Relaxed structures from a DFT study of Zr on Ta's site in Ta2O5 (C2/c)

They can include metastable forms and reference structures, such as a clean host or a free molecule. Learned potentials proposed many of the starting structures, and made any amorphous part.

A periodic cell (O50Ta19Zr, charge +1), relaxed in DD-RSH-CAM:
70
Lattice="6.4114 -7.3006 0.0282 -7.7548 -2.4335 5.341 -5.068 -7.3006 -5.3974" pbc="T T T"
Ta -0.848 -13.404 -4.138
O -5.574 -6.862 -4.052
Zr -3.714 -6.313 -4.058
Ta -3.612 -10.95 -3.952
O -1.758 -10.052 -3.37
O -1.833 -14.947 -3.343
O 2.861 -11.821 -2.87
O -4.26 -9.449 -2.846
O -0.868 -7.439 -2.687
O -0.802 -12.451 -2.568
O -7.206 -9.981 -2.586
O -3.23 -11.809 -2.019
O 3.138 -9.368 -1.969
O -3.308 -6.985 -1.97
Ta -1.448 -10.917 -1.538
O 0.443 -10.402 -1.489
Ta -7.858 -8.478 -1.477
O -6.114 -12.69 -1.386
O -6.078 -7.86 -1.352
Ta -1.508 -6.133 -1.354
O 0.28 -5.454 -1.362
Ta -4.301 -8.529 -1.26
Ta -4.365 -13.39 -1.215
Ta 2.068 -6.066 -1.248
Ta 2.212 -10.864 -1.074
O -8.862 -11.856 -0.743
O -2.421 -9.396 -0.7
O 3.914 -6.982 -0.666
O -2.449 -14.254 -0.626
O -2.428 -4.555 -0.59
O -4.965 -14.846 -0.22
O -4.907 -5.18 -0.209
O -4.925 -9.997 -0.116
O 1.444 -7.57 -0.109
O 1.478 -2.735 -0.13
O -7.892 -14.352 0.099
O -1.389 -11.783 0.135
O -7.854 -9.48 0.055
O -1.481 -2.213 0.13
O -1.449 -7.073 0.165
O -10.309 -10.177 0.527
O -3.936 -12.457 0.623
O -3.964 -2.779 0.625
O -3.946 -7.66 0.665
O 2.42 -5.204 0.667
Ta -8.472 -5.881 1.118
Ta -8.51 -10.943 1.155
O -6.74 -11.633 1.3
Ta -2.141 -8.585 1.274
O -6.771 -6.736 1.28
Ta -2.064 -3.703 1.309
Ta -4.983 -10.943 1.444
O -0.35 -9.21 1.36
Ta -4.967 -6.12 1.377
O -0.31 -4.354 1.398
Ta 1.389 -8.45 1.496
O -3.137 -10.08 2.02
O -3.134 -5.213 1.998
O -9.932 -7.366 2.186
O -5.644 -9.473 2.543
O -5.616 -4.627 2.477
O 0.776 -6.998 2.558
O -2.147 -7.588 2.806
O -8.547 -5.073 2.751
O -4.654 -6.984 3.32
O -4.637 -2.115 3.322
Ta -2.807 -6.115 3.927
Ta -2.781 -10.934 3.987
Ta -5.619 -3.684 4.047
O -7.398 -2.989 4.064

A periodic cell (O50Ta19Zr, charge -1), relaxed in DD-RSH-CAM:
70
Lattice="6.4114 -7.3006 0.0282 -7.7548 -2.4335 5.341 -5.068 -7.3006 -5.3974" pbc="T T T"
Ta -0.786 -13.406 -4.122
O -5.512 -6.835 -4.059
Ta -3.616 -10.964 -3.952
Zr -3.643 -6.11 -3.969
O -1.799 -14.937 -3.359
O -1.778 -10.067 -3.38
O 2.095 -11.856 -2.768
O -4.263 -9.46 -2.824
O -0.791 -12.419 -2.574
O -7.195 -9.979 -2.607
O -0.804 -7.553 -2.595
O -3.277 -11.819 -2.035
O 3.133 -9.384 -1.988
O -3.276 -6.978 -1.966
Ta -7.859 -8.5 -1.465
O -6.087 -12.69 -1.4
Ta -1.457 -10.956 -1.444
Ta -1.465 -6.07 -1.438
Ta -4.32 -13.405 -1.272
O 0.324 -10.274 -1.311
Ta -4.282 -8.505 -1.268
O -6.071 -7.86 -1.35
O 0.332 -5.434 -1.318
Ta 2.111 -10.922 -1.24
Ta 2.118 -6.072 -1.242
O -2.437 -14.262 -0.688
O -8.851 -11.856 -0.742
O -2.457 -9.403 -0.677
O 3.943 -6.967 -0.667
O -2.456 -4.531 -0.675
O -4.949 -14.841 -0.249
O -4.931 -9.984 -0.117
O 1.475 -7.574 -0.12
O -4.934 -5.108 -0.114
O 1.47 -2.709 -0.114
O -7.872 -14.349 0.081
O -1.466 -11.908 0.102
O -7.859 -9.479 0.068
O -1.463 -7.051 0.105
O -1.469 -2.183 0.096
O -10.305 -10.14 0.568
O -3.951 -12.495 0.655
O -3.953 -7.634 0.67
O 2.437 -5.195 0.675
O -3.944 -2.755 0.682
Ta -8.55 -10.959 1.206
Ta -2.121 -8.532 1.24
Ta -8.54 -6.096 1.22
O -6.741 -11.61 1.284
O -0.336 -9.178 1.344
O -6.745 -6.736 1.3
O -0.338 -4.294 1.342
Ta -2.13 -3.657 1.253
Ta -4.966 -10.966 1.416
Ta 1.449 -8.514 1.444
Ta -4.962 -6.091 1.416
O -3.124 -10.063 2.001
O -9.491 -7.6 2.007
O -3.117 -5.202 1.997
O 0.803 -7.014 2.533
O -5.617 -9.477 2.554
O -5.6 -4.622 2.557
O -8.544 -5.097 2.75
O -2.134 -7.562 2.787
O -4.627 -6.976 3.341
O -4.625 -2.102 3.336
Ta -2.788 -10.934 3.934
Ta -2.784 -6.084 3.931
O -0.997 -10.294 4.044
Ta -5.62 -3.644 4.108

A periodic cell (O50Ta19Zr, atomic moments summing to 0.8 μB), relaxed in DD-RSH-CAM:
70
Lattice="6.4114 -7.3006 0.0282 -7.7548 -2.4335 5.341 -5.068 -7.3006 -5.3974" pbc="T T T"
Ta -0.799 -13.392 -4.117
O -5.506 -6.817 -4.074
Ta -3.611 -10.918 -3.994
Zr -3.65 -6.224 -3.805
O -1.8 -14.925 -3.355
O -1.778 -10.057 -3.382
O 2.101 -11.86 -2.785
O -4.257 -9.436 -2.83
O -0.8 -12.406 -2.572
O -7.206 -9.987 -2.59
O -0.816 -7.542 -2.594
O -3.274 -11.778 -2.057
O 3.14 -9.387 -1.987
O -3.28 -6.988 -1.926
Ta -7.853 -8.52 -1.482
Ta -4.239 -13.289 -1.359
Ta -1.411 -10.919 -1.439
Ta -1.418 -6.065 -1.414
O -6.057 -12.768 -1.346
O 0.351 -10.259 -1.302
O -6.079 -7.855 -1.347
O 0.351 -5.411 -1.303
Ta 2.135 -10.934 -1.241
Ta -4.303 -8.546 -1.23
Ta 2.133 -6.073 -1.248
O -2.57 -14.306 -0.681
O -8.853 -11.844 -0.744
O -2.458 -9.404 -0.674
O 3.943 -6.96 -0.663
O -2.447 -4.527 -0.666
O -4.886 -14.902 -0.267
O -4.943 -10.014 -0.121
O 1.479 -7.563 -0.124
O -4.924 -5.115 -0.126
O 1.462 -2.689 -0.149
O -7.866 -14.346 0.085
O -1.489 -11.938 0.062
O -7.865 -9.471 0.068
O -1.459 -7.049 0.121
O -1.467 -2.178 0.101
O -10.314 -10.131 0.564
O -3.966 -12.508 0.652
O -3.959 -7.646 0.678
O 2.446 -5.173 0.679
O -3.937 -2.751 0.679
Ta -8.54 -10.953 1.199
Ta -8.568 -6.098 1.232
Ta -2.124 -3.666 1.25
O -6.746 -11.612 1.295
O -0.335 -9.177 1.338
Ta -2.125 -8.532 1.255
O -6.761 -6.732 1.285
Ta -4.97 -10.984 1.433
Ta 1.444 -8.522 1.429
Ta -4.979 -6.095 1.409
O -0.328 -4.281 1.356
O -3.131 -10.069 1.999
O -9.511 -7.61 2.026
O -3.109 -5.2 1.997
O -5.617 -9.474 2.549
O 0.807 -6.991 2.521
O -5.6 -4.614 2.535
O -8.546 -5.097 2.748
O -2.136 -7.57 2.802
O -4.619 -6.963 3.342
O -4.636 -2.09 3.321
Ta -2.785 -10.925 3.942
Ta -2.795 -6.087 3.934
O -0.999 -10.281 4.03
Ta -5.625 -3.621 4.078
